Relaxed point defects in Cs2AsP2 (Fmmm)

Each is one defect in a periodic cell, named by the atoms that it adds and removes. Nearby atoms may have rearranged, and its site needn't be the most stable one. Unless it was free, the lattice is the bulk crystal's, which may come from another functional.

One interstitial P atom (As10Cs20P21, charge -3), relaxed in r2SCAN+rVV10:
51
Lattice="-9.5528 5.0643 7.4865 -9.5528 5.0643 -7.4865 -4.7764 -10.1285 7.4865" pbc="T T T"
Cs -11.9 2.564 -3.708
Cs -7.127 2.431 -3.643
As -9.447 4.956 -2.223
P -4.775 0.449 -1.872
P -11.399 5.152 -1.061
P -12.351 0.258 -1.003
P -6.652 -0.263 -0.938
Cs -14.401 -2.955 0.008
Cs -9.491 -2.158 0.019
Cs -9.462 2.144 0.065
Cs -14.337 2.951 0.244
Cs -14.342 7.109 0.219
P -11.529 -5.313 1.128
P -12.343 -0.267 1.082
P -16.202 -0.192 1.121
P -11.445 4.956 1.059
P -17.262 5.228 1.061
P -6.703 0.228 1.19
P -2.823 0.277 1.2
As -9.598 -4.911 2.304
As -14.262 0.061 2.306
As -19.181 4.911 2.257
As -4.757 -0.256 2.394
As -14.279 4.873 3.484
Cs -7.151 -2.546 3.721
Cs -16.699 -2.55 3.831
Cs -11.969 -2.593 3.757
Cs -16.82 2.475 3.759
Cs -11.84 2.459 3.796
Cs -7.146 2.451 3.864
As -9.632 0.031 5.237
As -4.741 -5.181 5.302
As -19.142 -0.24 5.334
P -7.699 -0.167 6.444
P -12.321 -4.954 6.506
P -6.671 -4.841 6.503
P -11.542 -0.297 6.461
P -17.196 0.135 6.488
P -21.08 0.159 6.502
P -12.452 4.816 6.569
Cs -14.353 -2.183 7.533
Cs -14.364 2.118 7.518
Cs -9.617 2.895 7.526
Cs -9.524 -2.928 7.557
Cs -9.531 -7.152 7.777
P -12.36 -5.141 8.644
P -17.21 -0.19 8.61
P -11.578 0.139 8.571
As -14.322 -4.969 9.788
Cs -11.922 -2.513 11.318
Cs -16.803 -2.52 11.399

One interstitial P atom (As10Cs20P21, charge -2, atomic moments summing to 0.4 μB), loosely relaxed in r2SCAN+rVV10:
51
Lattice="-9.5528 5.0643 7.4865 -9.5528 5.0643 -7.4865 -4.7764 -10.1285 7.4865" pbc="T T T"
Cs -7.126 2.443 -3.656
Cs -11.92 2.55 -3.691
As -9.451 4.962 -2.225
P -4.776 0.442 -1.889
P -11.401 5.135 -1.06
P -12.367 0.176 -0.996
P -6.65 -0.219 -0.939
Cs -14.389 -2.952 0.015
Cs -9.515 -2.164 0.03
Cs -9.468 2.149 0.06
Cs -14.324 2.942 0.243
Cs -14.334 7.124 0.224
P -11.52 -5.226 1.132
P -16.223 -0.172 1.138
P -12.361 -0.224 1.107
P -11.449 4.97 1.063
P -17.233 5.173 1.061
P -6.707 0.193 1.191
P -2.826 0.214 1.189
As -9.583 -4.944 2.306
As -14.283 0.016 2.321
As -19.157 4.951 2.262
As -4.763 -0.223 2.387
As -14.3 4.894 3.455
Cs -16.706 -2.58 3.825
Cs -11.962 -2.584 3.775
Cs -7.143 -2.543 3.758
Cs -16.785 2.49 3.788
Cs -11.855 2.491 3.789
Cs -7.153 2.462 3.843
As -9.63 0.019 5.237
As -4.762 -5.151 5.315
As -19.132 -0.187 5.323
P -7.699 -0.147 6.434
P -12.321 -4.968 6.499
P -6.689 -4.879 6.515
P -11.543 -0.211 6.461
P -21.068 0.112 6.495
P -17.192 0.083 6.493
P -12.455 4.851 6.549
Cs -9.549 -2.923 7.545
Cs -14.335 -2.193 7.53
Cs -14.343 2.139 7.518
Cs -9.613 2.879 7.523
Cs -9.538 -7.162 7.775
P -12.36 -5.15 8.636
P -17.195 -0.147 8.619
P -11.556 0.103 8.586
As -14.318 -4.989 9.787
Cs -11.94 -2.53 11.3
Cs -16.785 -2.55 11.36

Cs in place of one As atom (As9Cs21P20, charge +2, atomic moments summing to 0.8 μB), loosely relaxed in r2SCAN+rVV10:
50
Lattice="-9.5528 5.0643 7.4865 -9.5528 5.0643 -7.4865 -4.7764 -10.1285 7.4865" pbc="T T T"
Cs -6.924 2.346 -3.668
Cs -12.146 2.358 -3.667
P -10.656 5.108 -1.176
P -12.439 -0.095 -1.029
P -6.679 0.055 -0.987
Cs -14.345 -2.884 -0.201
Cs -14.322 7.245 0.033
Cs -9.569 -2.148 0.075
Cs -9.563 1.883 0.129
Cs -14.361 2.835 0.107
P -11.34 4.989 0.854
P -11.499 -4.963 1.123
P -6.687 -0.099 1.137
P -2.831 -0.106 1.112
P -16.307 0.022 1.114
P -12.437 0.015 1.105
P -17.123 5.025 1.126
As -9.578 -5.153 2.328
As -14.368 -0.249 2.284
As -4.752 0.088 2.319
As -19.064 5.279 2.295
Cs -14.34 -4.999 3.053
Cs -11.938 2.512 3.747
Cs -7.197 2.567 3.744
Cs -7.161 -2.527 3.809
Cs -16.998 -2.331 3.806
Cs -11.698 -2.339 3.813
Cs -16.712 2.521 3.81
As -4.836 -4.981 5.288
As -9.484 -0.066 5.301
As -19.139 0.135 5.318
As -14.303 4.936 5.308
P -13.239 -5.049 6.305
P -6.771 -5.149 6.468
P -21.069 -0.096 6.482
P -17.21 -0.059 6.508
P -11.44 0.1 6.464
P -7.549 0.083 6.481
P -12.367 5.145 6.47
Cs -9.537 2.876 7.328
Cs -9.548 -7.264 7.501
Cs -9.531 -2.849 7.583
Cs -14.319 -1.9 7.618
Cs -14.309 2.145 7.563
P -12.542 -5.115 8.334
P -11.443 -0.026 8.598
P -17.196 0.106 8.632
As -14.328 -4.989 9.747
Cs -16.711 -2.555 11.235
Cs -11.92 -2.506 11.239

Cs in place of one As atom (As9Cs21P20, charge +4), loosely relaxed in r2SCAN+rVV10:
50
Lattice="-9.5528 5.0643 7.4865 -9.5528 5.0643 -7.4865 -4.7764 -10.1285 7.4865" pbc="T T T"
Cs -12.076 2.379 -3.732
Cs -7.021 2.335 -3.65
P -12.417 -0.013 -1.056
P -10.603 5.065 -1.055
P -6.701 -0.064 -0.97
Cs -14.343 -2.889 -0.302
Cs -14.358 7.223 0.049
Cs -9.55 -2.151 0.1
Cs -14.375 2.852 0.112
Cs -9.568 1.788 0.31
P -11.333 5.058 0.915
P -16.296 -0.03 1.06
P -12.454 -0.027 1.067
P -6.666 0.091 1.144
P -2.82 0.082 1.107
P -17.116 5.084 1.137
P -11.505 -5.083 1.176
As -14.367 -0.276 2.259
As -4.74 0.024 2.338
As -9.547 5.046 2.348
As -19.063 5.092 2.321
As -9.568 -5.139 2.381
Cs -14.355 -4.738 3.07
Cs -11.564 -2.263 3.714
Cs -17.093 -2.238 3.741
Cs -7.153 -2.503 3.782
Cs -12.025 2.443 3.834
Cs -16.685 2.485 3.803
Cs -7.158 2.538 3.834
As -4.808 -4.948 5.235
As -9.472 0.034 5.303
As -14.318 5.03 5.309
As -19.164 0.086 5.36
P -13.273 -5.072 6.438
P -6.733 -5.078 6.424
P -21.08 -0.032 6.541
P -17.214 -0.011 6.542
P -11.436 -0.041 6.476
P -7.556 -0.034 6.504
P -12.382 5.01 6.475
Cs -9.522 -7.238 7.444
Cs -9.553 2.879 7.415
Cs -9.496 -2.888 7.536
Cs -14.325 2.154 7.602
Cs -14.315 -1.804 7.768
P -12.532 -5.081 8.405
P -11.424 0 8.597
P -17.204 -0.012 8.66
Cs -16.728 -2.552 11.279
Cs -11.894 -2.493 11.302

Cs in place of one As atom (As9Cs21P20, charge +3, atomic moments summing to 0.4 μB), relaxed in r2SCAN+rVV10:
50
Lattice="-9.5528 5.0643 7.4865 -9.5528 5.0643 -7.4865 -4.7764 -10.1285 7.4865" pbc="T T T"
Cs -7.025 2.345 -3.661
Cs -12.064 2.378 -3.711
P -10.602 5.07 -1.089
P -6.682 -0.072 -0.969
P -12.423 -0.047 -1.041
Cs -14.343 -2.881 -0.295
Cs -9.548 -2.203 0.099
Cs -14.38 7.257 0.066
Cs -9.565 1.805 0.231
Cs -14.386 2.832 0.15
P -11.347 5.052 0.879
P -16.29 -0.015 1.076
P -12.442 -0.008 1.093
P -2.811 0.07 1.111
P -11.514 -5.033 1.171
P -6.664 0.101 1.157
P -17.125 5.104 1.151
As -14.368 -0.313 2.266
As -4.727 -0.027 2.334
As -9.549 5.039 2.303
As -19.063 5.096 2.336
As -9.588 -5.139 2.374
Cs -14.344 -4.732 3.049
Cs -11.577 -2.265 3.725
Cs -17.097 -2.239 3.74
Cs -7.159 -2.504 3.783
Cs -12.028 2.437 3.834
Cs -16.677 2.487 3.822
Cs -7.152 2.518 3.852
As -4.807 -4.926 5.255
As -9.481 0.034 5.321
As -14.31 5.052 5.307
As -19.158 0.103 5.359
P -13.277 -5.056 6.398
P -6.741 -5.116 6.431
P -21.092 -0.032 6.523
P -17.218 -0.037 6.535
P -11.439 -0.047 6.491
P -7.55 -0.039 6.51
P -12.365 4.97 6.467
Cs -9.546 2.849 7.427
Cs -9.498 -7.264 7.482
Cs -9.479 -2.862 7.571
Cs -14.327 2.194 7.59
Cs -14.322 -1.808 7.714
P -12.528 -5.078 8.363
P -11.439 0.033 8.622
P -17.21 0.021 8.666
Cs -16.723 -2.531 11.29
Cs -11.895 -2.494 11.296

Cs in place of one As atom (As9Cs21P20, charge +1, atomic moments summing to 0.4 μB), relaxed in r2SCAN+rVV10:
50
Lattice="-9.5528 5.0643 7.4865 -9.5528 5.0643 -7.4865 -4.7764 -10.1285 7.4865" pbc="T T T"
Cs -12.137 2.358 -3.624
Cs -6.911 2.359 -3.645
P -10.658 5.169 -1.171
P -12.46 -0.128 -1.03
P -6.669 0.032 -0.984
Cs -14.362 -2.917 -0.187
Cs -14.265 7.228 0.033
Cs -9.585 -2.137 0.084
Cs -9.563 1.909 0.082
Cs -14.333 2.833 0.114
P -11.341 4.809 0.853
P -11.499 -4.958 1.132
P -6.702 -0.141 1.14
P -2.836 -0.129 1.132
P -16.307 0.023 1.113
P -12.451 -0.003 1.105
P -17.117 5.027 1.126
As -9.569 -5.149 2.327
As -14.376 -0.258 2.297
As -4.77 0.089 2.322
As -19.052 5.304 2.301
Cs -14.334 -5.018 3.1
Cs -11.845 2.602 3.666
Cs -7.266 2.651 3.668
Cs -7.163 -2.53 3.819
Cs -17.003 -2.343 3.834
Cs -11.73 -2.342 3.847
Cs -16.709 2.523 3.807
As -4.855 -4.981 5.289
As -9.467 -0.068 5.292
As -19.144 0.141 5.333
As -14.292 4.914 5.311
P -13.248 -5.014 6.307
P -6.791 -5.163 6.466
P -21.075 -0.116 6.493
P -17.204 -0.045 6.508
P -11.415 0.134 6.46
P -7.536 0.092 6.479
P -12.369 5.136 6.492
Cs -9.517 2.905 7.33
Cs -9.57 -7.261 7.508
Cs -9.571 -2.86 7.592
Cs -14.311 -1.924 7.609
Cs -14.302 2.121 7.561
P -12.54 -5.265 8.328
P -11.427 0.003 8.595
P -17.188 0.137 8.631
As -14.336 -4.729 9.741
Cs -16.702 -2.595 11.194
Cs -11.952 -2.544 11.188

Cs in place of one P atom (As10Cs21P19, charge +2, atomic moments summing to 0.8 μB), loosely relaxed in r2SCAN+rVV10:
50
Lattice="-9.5528 5.0643 7.4865 -9.5528 5.0643 -7.4865 -4.7764 -10.1285 7.4865" pbc="T T T"
Cs -7.347 2.373 -3.862
Cs -11.988 2.506 -3.668
P -12.541 0.064 -1.093
P -11.2 5.031 -1.069
P -2.865 0.114 -0.959
P -6.727 0.269 -0.949
Cs -9.622 -2.175 -0.066
Cs -14.42 2.927 -0.058
Cs -14.38 7.217 -0.085
Cs -14.419 -2.868 0.031
Cs -9.671 1.912 0.107
P -11.587 -4.975 0.983
P -12.519 0.01 1.036
P -16.375 -0.037 1.122
P -11.466 4.996 1.051
P -17.243 5.222 1.074
P -2.853 -0.206 1.157
P -6.738 -0.113 1.152
As -9.632 -5.162 2.123
As -14.422 0.161 2.263
As -19.187 5.17 2.281
As -4.794 -0.154 2.357
Cs -12.107 -2.316 3.564
Cs -7.208 -2.56 3.703
Cs -16.628 -2.585 3.818
Cs -7.268 2.446 3.771
Cs -16.718 2.641 3.834
Cs -11.988 2.567 3.794
As -4.948 -5.129 5.249
As -19.193 0.051 5.16
As -9.637 -0.147 5.267
As -14.351 5.257 5.336
Cs -10.245 -5.119 5.409
As -13.751 -5.015 5.913
P -21.137 -0.095 6.339
P -17.244 -0.09 6.325
P -7.694 -0.111 6.443
P -6.867 -4.99 6.471
P -11.561 -0.205 6.472
Cs -14.399 2.203 7.39
Cs -9.635 2.885 7.373
Cs -14.444 -1.926 7.634
P -12.67 -5.123 7.933
Cs -9.495 -2.73 7.932
Cs -9.446 -7.406 8.035
P -17.247 0.097 8.455
P -11.577 0.119 8.583
As -14.218 -5.042 9.597
Cs -16.694 -2.604 11.175
Cs -12.041 -2.483 11.258

Cs in place of one P atom (As10Cs21P19, charge +4), relaxed in r2SCAN+rVV10:
50
Lattice="-9.5528 5.0643 7.4865 -9.5528 5.0643 -7.4865 -4.7764 -10.1285 7.4865" pbc="T T T"
Cs -7.46 2.342 -3.946
Cs -12.009 2.416 -3.698
P -11.128 5.028 -1.078
P -12.512 -0.04 -1.008
P -2.863 0.201 -0.899
P -6.713 0.373 -0.896
Cs -9.608 -2.197 -0.092
Cs -14.477 2.937 -0.079
Cs -14.434 7.199 -0.119
Cs -14.38 -2.867 0.108
Cs -9.638 1.82 0.172
P -11.584 -5.092 0.945
P -11.436 5.008 0.973
P -17.282 5.091 1.027
P -12.51 0.2 1.102
P -2.871 -0.158 1.199
P -6.736 -0.074 1.187
P -16.364 0.147 1.151
As -9.627 -5.122 2.087
As -19.238 5.113 2.224
As -14.419 0.121 2.321
As -4.803 -0.25 2.402
Cs -12.017 -2.359 3.521
Cs -7.232 -2.608 3.703
Cs -16.551 -2.56 3.819
Cs -7.318 2.425 3.782
Cs -16.738 2.707 3.831
Cs -12.082 2.614 3.877
As -19.193 -0.036 5.111
As -9.662 -0.134 5.21
As -4.903 -5.036 5.293
Cs -10.11 -5.53 5.386
As -14.344 5.51 5.405
As -13.719 -5.057 5.935
P -21.131 -0.04 6.308
P -17.243 -0.03 6.287
P -11.605 -0.055 6.392
P -7.736 -0.028 6.397
P -6.818 -5.142 6.523
Cs -14.433 2.247 7.326
Cs -9.661 2.911 7.376
Cs -14.411 -1.837 7.602
Cs -9.565 -2.778 7.736
P -12.644 -5.073 7.954
Cs -9.444 -7.327 8.336
P -17.244 -0.025 8.414
P -11.605 0.03 8.512
As -14.254 -5.083 9.56
Cs -16.609 -2.555 11.212
Cs -12.042 -2.476 11.276

Cs in place of one P atom (As10Cs21P19, charge +3, atomic moments summing to 0.4 μB), relaxed in r2SCAN+rVV10:
50
Lattice="-9.5528 5.0643 7.4865 -9.5528 5.0643 -7.4865 -4.7764 -10.1285 7.4865" pbc="T T T"
Cs -7.414 2.326 -3.947
Cs -11.997 2.424 -3.705
P -11.174 5.028 -1.072
P -12.507 -0.058 -1.009
P -2.849 0.193 -0.905
P -6.708 0.374 -0.913
Cs -9.593 -2.208 -0.079
Cs -14.487 2.932 -0.07
Cs -14.454 7.218 -0.109
Cs -14.385 -2.863 0.101
Cs -9.631 1.816 0.17
P -11.586 -5.076 0.964
P -11.457 5.028 0.978
P -17.282 5.08 1.035
P -16.369 0.161 1.144
P -12.511 0.212 1.103
P -2.856 -0.178 1.202
P -6.729 -0.077 1.181
As -9.625 -5.119 2.098
As -19.23 5.134 2.227
As -14.425 0.097 2.316
As -4.799 -0.238 2.396
Cs -12.031 -2.352 3.533
Cs -7.227 -2.587 3.706
Cs -16.565 -2.563 3.804
Cs -7.319 2.424 3.796
Cs -16.731 2.702 3.838
Cs -12.07 2.6 3.879
As -19.194 -0.024 5.127
As -9.665 -0.151 5.219
As -4.897 -5.016 5.292
Cs -10.123 -5.487 5.399
As -14.326 5.474 5.395
As -13.766 -5.077 5.907
P -21.135 -0.02 6.318
P -17.243 -0.039 6.297
P -11.603 -0.059 6.397
P -7.727 -0.029 6.391
P -6.818 -5.154 6.513
Cs -14.422 2.267 7.327
Cs -9.658 2.884 7.378
Cs -14.409 -1.837 7.562
Cs -9.568 -2.752 7.755
P -12.661 -5.08 7.925
Cs -9.429 -7.366 8.279
P -17.235 -0.03 8.433
P -11.612 0.031 8.531
As -14.263 -5.077 9.552
Cs -16.606 -2.551 11.233
Cs -12.04 -2.463 11.27

Cs in place of one P atom (As10Cs21P19, charge +1, atomic moments summing to 0.4 μB), loosely relaxed in r2SCAN+rVV10:
50
Lattice="-9.5528 5.0643 7.4865 -9.5528 5.0643 -7.4865 -4.7764 -10.1285 7.4865" pbc="T T T"
Cs -7.419 2.398 -3.83
Cs -11.934 2.542 -3.621
P -12.553 0.049 -1.09
P -11.227 5.034 -1.034
P -2.87 0.133 -0.95
P -6.73 0.234 -0.944
Cs -9.644 -2.172 -0.071
Cs -14.393 2.924 -0.072
Cs -14.341 7.193 -0.121
Cs -14.43 -2.877 0.046
Cs -9.676 1.973 0.042
P -11.586 -4.984 0.976
P -12.501 -0.032 1.037
P -11.462 4.853 1.066
P -17.231 5.221 1.076
P -6.739 -0.165 1.153
P -2.864 -0.223 1.16
P -16.368 -0.053 1.157
As -9.63 -5.172 2.115
As -14.397 0.177 2.268
As -19.18 5.175 2.285
As -4.802 -0.192 2.374
Cs -12.133 -2.329 3.602
Cs -7.367 2.57 3.63
Cs -7.225 -2.576 3.721
Cs -16.712 2.645 3.827
Cs -11.922 2.601 3.767
Cs -16.544 -2.64 3.856
As -19.195 0.057 5.119
As -4.964 -5.159 5.258
As -9.618 -0.131 5.281
As -14.354 5.281 5.342
Cs -10.267 -5.165 5.456
As -13.772 -4.889 5.887
P -21.118 -0.116 6.333
P -17.26 -0.075 6.311
P -7.667 -0.12 6.445
P -6.866 -4.973 6.508
P -11.551 -0.173 6.474
Cs -14.382 2.165 7.361
Cs -9.611 2.904 7.358
Cs -14.413 -1.945 7.634
Cs -9.532 -2.75 7.936
P -12.663 -5.296 7.966
Cs -9.485 -7.397 8.094
P -17.253 0.123 8.44
P -11.566 0.174 8.581
As -14.228 -4.813 9.625
Cs -16.695 -2.627 11.127
Cs -12.066 -2.508 11.202

As in place of one Cs atom (As11Cs19P20, charge +2), loosely relaxed in r2SCAN+rVV10:
50
Lattice="-9.5528 5.0643 7.4865 -9.5528 5.0643 -7.4865 -4.7764 -10.1285 7.4865" pbc="T T T"
Cs -11.917 2.627 -3.78
Cs -7.227 2.484 -3.675
P -6.772 -0.024 -1.101
P -12.405 0.198 -1.074
P -11.485 5.098 -1.038
As -12.753 -3.671 0.04
Cs -9.57 -2.061 -0.033
Cs -9.55 2.18 -0.001
Cs -14.374 3.059 0.031
Cs -14.335 7.074 0.002
P -6.765 0.009 1.016
P -2.894 -0.014 1.004
P -16.271 0.056 1.019
P -12.418 0.105 1
P -17.245 5.119 1.07
P -11.48 5.103 1.081
As -9.568 -4.979 2.205
As -4.823 -0.027 2.207
As -14.332 0.08 2.225
As -19.176 5.066 2.277
As -9.545 5.054 2.286
Cs -16.603 -2.583 3.546
Cs -12.035 -2.505 3.667
Cs -7.23 -2.445 3.742
Cs -7.185 2.439 3.68
Cs -16.739 2.561 3.699
Cs -11.96 2.556 3.753
As -4.797 -4.866 5.212
As -9.624 0.01 5.24
As -14.384 5.059 5.189
As -14.321 -5.028 5.253
As -19.13 0.08 5.269
P -6.714 -4.968 6.427
P -21.168 -0.257 6.384
P -17.198 -0.038 6.441
P -11.56 -0.014 6.435
P -7.687 0.016 6.442
P -12.45 5.027 6.385
P -12.388 -5.067 6.454
Cs -9.546 -7.219 7.453
Cs -9.611 -2.895 7.508
Cs -14.295 -2.148 7.514
Cs -14.347 2.156 7.458
Cs -9.672 2.993 7.472
P -17.202 -0.036 8.502
P -12.386 -5.06 8.572
P -21.146 -0.302 8.567
P -11.553 0.022 8.554
Cs -12.09 -2.474 11.345
Cs -16.583 -2.543 11.397

As in place of one Cs atom (As11Cs19P20, charge -2), loosely relaxed in r2SCAN+rVV10:
50
Lattice="-9.5528 5.0643 7.4865 -9.5528 5.0643 -7.4865 -4.7764 -10.1285 7.4865" pbc="T T T"
Cs -11.924 2.394 -3.811
Cs -7.102 2.459 -3.812
As -9.52 4.95 -2.284
P -12.453 -0.12 -1.14
P -11.475 4.834 -1.111
P -6.746 0.057 -0.979
Cs -14.397 2.858 -0.119
Cs -14.298 7.161 -0.13
Cs -14.26 -2.898 0.043
Cs -9.624 -2.224 0.114
Cs -9.612 2.081 0.072
P -16.292 0.053 1
P -12.422 0.071 0.986
P -17.189 4.603 1.035
P -11.505 5.201 0.997
P -2.865 -0.099 1.126
P -6.743 -0.116 1.152
As -9.51 -5.123 2.172
As -14.343 -0.079 2.189
As -9.581 4.97 2.21
As -19.034 5.341 2.229
As -4.795 0.065 2.332
Cs -16.516 -2.569 3.747
Cs -16.8 2.521 3.717
Cs -12.053 2.529 3.661
Cs -7.139 2.579 3.737
Cs -7.474 -2.5 3.836
As -11.458 -1.206 4.729
As -4.842 -5.038 5.138
As -9.571 0.323 5.149
As -19.045 -0.093 5.162
As -14.37 4.931 5.31
P -12.401 -5.411 6.428
P -6.766 -5.236 6.356
P -20.976 0.083 6.374
P -17.117 0.093 6.377
P -11.569 0.461 6.425
P -7.625 0.26 6.491
P -12.432 5.139 6.481
Cs -9.67 -2.946 7.235
Cs -14.15 -2.244 7.216
Cs -9.553 -7.263 7.542
Cs -9.549 3.031 7.555
Cs -14.382 2.143 7.656
P -12.396 -5.071 8.531
P -20.996 -0.232 8.484
P -17.113 -0.226 8.489
P -11.455 -0.249 8.501
Cs -11.856 -2.493 11.128
Cs -16.699 -2.614 11.204

As in place of one Cs atom (As11Cs19P20, charge -4), relaxed in r2SCAN+rVV10:
50
Lattice="-9.5528 5.0643 7.4865 -9.5528 5.0643 -7.4865 -4.7764 -10.1285 7.4865" pbc="T T T"
Cs -11.937 2.615 -3.834
Cs -7.121 2.41 -3.696
As -9.526 4.972 -2.298
P -12.323 0.403 -1.155
P -11.465 5.196 -1.104
P -6.888 -0.112 -0.977
Cs -9.675 -2.463 -0.102
Cs -14.32 3.076 -0.112
Cs -14.392 7.434 -0.133
Cs -9.53 2.184 0.019
P -16.172 -0.028 0.943
P -12.303 0.002 0.943
P -11.474 5.013 1.027
P -6.863 0.114 1.149
P -2.874 0.124 1.096
P -17.217 4.961 1.072
P -11.621 -5.197 1.44
As -14.236 0.365 2.1
As -9.489 -5.138 2.334
As -4.862 0.009 2.28
As -19.142 5.037 2.304
Cs -16.323 -2.507 3.464
Cs -12.172 -2.482 3.51
Cs -7.266 -2.529 3.654
Cs -16.639 2.498 3.745
Cs -11.879 2.602 3.784
Cs -7.125 2.802 3.942
As -18.708 -0.15 4.893
As -4.692 -4.97 5.144
As -9.643 -0.106 5.269
As -14.424 5.034 5.365
P -6.618 -4.694 6.34
P -16.965 0.048 6.292
P -12.352 -4.96 6.369
P -7.7 0.135 6.434
P -11.562 0.033 6.494
P -12.412 4.96 6.462
P -21.696 0.178 6.817
As -4.546 -8.874 6.861
Cs -9.485 -7.258 7.51
Cs -9.532 -2.935 7.55
Cs -14.331 -2.192 7.466
Cs -14.419 2.206 7.598
Cs -9.727 2.845 7.665
P -12.367 -5.171 8.498
P -17.14 -0.144 8.48
P -11.542 -0.214 8.626
As -14.304 -4.962 9.698
Cs -12.002 -2.692 11.521
Cs -16.404 -2.594 11.575

As in place of one Cs atom (As11Cs19P20, charge +1, atomic moments summing to 0.4 μB), loosely relaxed in r2SCAN+rVV10:
50
Lattice="-9.5528 5.0643 7.4865 -9.5528 5.0643 -7.4865 -4.7764 -10.1285 7.4865" pbc="T T T"
Cs -11.92 2.622 -3.782
Cs -7.228 2.464 -3.661
P -6.78 -0.051 -1.095
P -12.406 0.17 -1.061
P -11.483 5.112 -1.057
As -12.748 -3.673 0.018
Cs -9.563 -2.059 -0.018
Cs -9.533 2.218 -0.001
Cs -14.37 3.051 0.019
Cs -14.337 7.08 -0.005
P -16.268 0.034 1.015
P -6.776 0.005 1.044
P -2.903 0.019 1.033
P -12.413 0.124 1.013
P -17.238 5.136 1.07
P -11.481 5.13 1.08
As -9.564 -4.982 2.197
As -4.832 -0.031 2.229
As -14.337 0.091 2.23
As -19.173 5.053 2.268
Cs -16.62 -2.586 3.575
Cs -12.037 -2.505 3.677
Cs -7.199 2.45 3.662
Cs -16.753 2.583 3.692
Cs -7.217 -2.451 3.754
Cs -11.936 2.581 3.758
As -14.321 -5.017 5.239
As -4.79 -4.908 5.22
As -9.618 0.026 5.23
As -14.39 5.059 5.202
As -19.127 0.082 5.276
P -12.387 -5.052 6.432
P -6.723 -4.989 6.425
P -21.168 -0.276 6.386
P -17.189 -0.031 6.443
P -11.555 -0.034 6.418
P -7.68 0.009 6.423
P -12.46 5.04 6.397
Cs -9.586 -7.267 7.462
Cs -9.615 -2.857 7.492
Cs -14.286 -2.174 7.502
Cs -14.328 2.187 7.468
Cs -9.69 2.95 7.481
P -17.188 -0.031 8.503
P -12.383 -5.035 8.566
P -21.152 -0.299 8.57
P -11.551 0.024 8.556
As -14.319 -5.05 9.758
Cs -12.063 -2.491 11.31
Cs -16.608 -2.572 11.391

As in place of one Cs atom (As11Cs19P20, charge -1, atomic moments summing to 0.4 μB), relaxed in r2SCAN+rVV10:
50
Lattice="-9.5528 5.0643 7.4865 -9.5528 5.0643 -7.4865 -4.7764 -10.1285 7.4865" pbc="T T T"
Cs -11.946 2.436 -3.782
Cs -7.09 2.49 -3.763
As -9.504 4.971 -2.279
P -12.439 -0.108 -1.138
P -11.464 4.837 -1.119
P -6.74 0.066 -0.987
Cs -14.292 7.162 -0.155
Cs -14.357 2.86 -0.13
Cs -14.269 -2.891 0.076
Cs -9.637 -2.233 0.13
Cs -9.588 2.09 0.07
P -16.295 0.102 0.997
P -12.422 0.087 0.984
P -17.186 4.819 1.032
P -11.5 5.192 0.99
P -6.739 -0.116 1.144
P -2.85 -0.122 1.125
As -9.52 -5.134 2.192
As -14.347 -0.044 2.182
As -9.586 4.971 2.222
As -19.08 5.172 2.218
As -4.788 0.052 2.319
Cs -12.065 2.573 3.631
Cs -16.521 -2.564 3.733
Cs -16.752 2.505 3.744
Cs -7.11 2.603 3.694
Cs -7.423 -2.567 3.773
As -11.433 -1.227 4.746
As -9.583 0.329 5.112
As -4.832 -5.047 5.152
As -19.059 -0.09 5.179
As -14.358 4.939 5.316
P -12.382 -5.373 6.43
P -6.766 -5.214 6.357
P -21.004 0.061 6.375
P -17.124 0.094 6.381
P -7.652 0.104 6.402
P -11.554 0.441 6.394
P -12.412 5.118 6.483
Cs -14.224 -2.251 7.249
Cs -9.644 -2.97 7.288
Cs -9.532 -7.268 7.55
Cs -14.407 2.157 7.639
Cs -9.526 3.004 7.583
P -12.409 -5.042 8.53
P -20.995 -0.232 8.488
P -17.133 -0.222 8.494
P -11.479 -0.208 8.486
Cs -16.709 -2.618 11.217
Cs -11.931 -2.556 11.174

P in place of one Cs atom (As10Cs19P21, charge +2), loosely relaxed in r2SCAN+rVV10:
50
Lattice="-9.5528 5.0643 7.4865 -9.5528 5.0643 -7.4865 -4.7764 -10.1285 7.4865" pbc="T T T"
Cs -11.925 2.633 -3.783
Cs -7.226 2.483 -3.671
P -6.776 -0.032 -1.1
P -12.421 0.176 -1.066
P -11.488 5.1 -1.036
P -12.605 -3.777 -0.004
Cs -9.581 -2.06 -0.03
Cs -9.545 2.193 -0.001
Cs -14.373 3.074 0.027
Cs -14.333 7.082 0.019
P -6.769 0.008 1.017
P -2.901 -0.002 1.004
P -16.275 0.069 1.016
P -12.429 0.125 1.008
P -17.252 5.124 1.07
P -11.487 5.103 1.083
As -9.559 -4.975 2.208
As -4.828 -0.03 2.208
As -14.348 0.111 2.233
As -19.185 5.069 2.275
As -9.544 5.051 2.271
Cs -16.612 -2.577 3.551
Cs -12.059 -2.507 3.625
Cs -7.233 -2.436 3.741
Cs -7.188 2.431 3.671
Cs -16.75 2.572 3.706
Cs -11.966 2.563 3.759
As -4.8 -4.858 5.208
As -14.388 5.062 5.192
As -14.323 -5.025 5.257
As -9.628 0.018 5.254
As -19.111 0.068 5.266
P -6.722 -4.963 6.425
P -21.149 -0.293 6.387
P -17.183 -0.045 6.442
P -11.57 -0.007 6.437
P -7.685 0.024 6.443
P -12.452 5.032 6.385
P -12.387 -5.066 6.451
Cs -9.556 -7.233 7.453
Cs -9.626 -2.872 7.504
Cs -14.288 -2.162 7.518
Cs -14.345 2.171 7.46
Cs -9.681 2.978 7.475
P -17.195 -0.035 8.5
P -12.38 -5.062 8.568
P -21.143 -0.293 8.567
P -11.562 0.028 8.556
Cs -16.584 -2.541 11.402
Cs -12.097 -2.491 11.368
